Relaxed structures: I4/mmm La2O2Te(101) on P42/mnm SnO2(110)

3 cells of La2O2Te(101) on 4 of SnO2(110), with [13-1] along [1-12]; the film is strained by +3.9% and −1.9% in the plane and −0.2% along its normal. The learned potential PET-MAD placed the film on the substrate, for up to three pairs of terminations. DFT then relaxed up to 6 Å on each side of the interface, with the rest of the substrate held and the rest of the film rigid, and the same atoms of each slab alone.

The strained slab of I4/mmm La2O2Te(101) alone (30 La, 30 O and 15 Te atoms), relaxed in r2SCAN+rVV10:
75
Lattice="6.4097 6.7203 0 -6.4097 6.7203 0 0 0 32" pbc="T T F"
La -2.092 4.169 7.09
La 2.181 4.169 7.09
La 0.044 10.89 7.09
O -4.228 5.097 7.225
O 0.045 5.097 7.225
O 4.318 5.097 7.225
Te 0.045 1.759 8.145
Te -2.092 8.479 8.145
Te 2.181 8.479 8.145
O -2.092 4.877 9.175
O 2.181 4.877 9.175
O 0.045 11.597 9.175
La -4.229 6.004 9.397
La 0.045 6.004 9.397
La 4.318 6.004 9.397
La -2.092 3.158 10.811
La 2.181 3.158 10.811
La 0.044 9.878 10.811
O 0.045 4.3 11.105
O -2.092 11.02 11.105
O 2.181 11.02 11.105
Te 0.045 0.659 12.085
Te -2.092 7.379 12.085
Te 2.181 7.379 12.085
O -2.091 3.732 13.07
O 2.182 3.732 13.07
O 0.045 10.452 13.07
La -4.229 4.818 13.41
La 0.044 4.818 13.41
La 4.317 4.818 13.41
La -4.229 8.734 14.675
La 0.044 8.734 14.675
La 4.318 8.734 14.675
O 0.044 3.097 15.018
O -2.093 9.817 15.018
O 2.181 9.817 15.018
Te -2.092 6.168 15.999
Te 2.181 6.168 15.999
Te 0.045 12.888 15.999
O -2.091 2.521 16.984
O 2.182 2.521 16.984
O 0.045 9.241 16.984
La 0.044 3.607 17.324
La -2.092 10.327 17.324
La 2.181 10.327 17.324
La -4.229 7.523 18.589
La 0.044 7.523 18.589
La 4.318 7.523 18.589
O 0.044 1.886 18.932
O -2.092 8.606 18.932
O 2.181 8.606 18.932
Te -2.092 4.957 19.913
Te 2.181 4.957 19.913
Te 0.045 11.677 19.913
O -4.226 8.058 20.884
O 0.047 8.058 20.884
O 4.32 8.058 20.884
La 0.043 2.473 21.164
La -2.093 9.193 21.164
La 2.18 9.193 21.164
La -4.225 6.344 22.558
La 0.048 6.344 22.558
La 4.321 6.344 22.558
O 0.047 0.754 22.791
O -2.089 7.474 22.791
O 2.184 7.474 22.791
Te -2.09 3.902 23.898
Te 2.183 3.902 23.898
Te 0.046 10.622 23.898
O -4.224 7.232 24.719
O 0.049 7.232 24.719
O 4.322 7.232 24.719
La 0.048 1.438 24.884
La -2.088 8.159 24.884
La 2.185 8.159 24.884
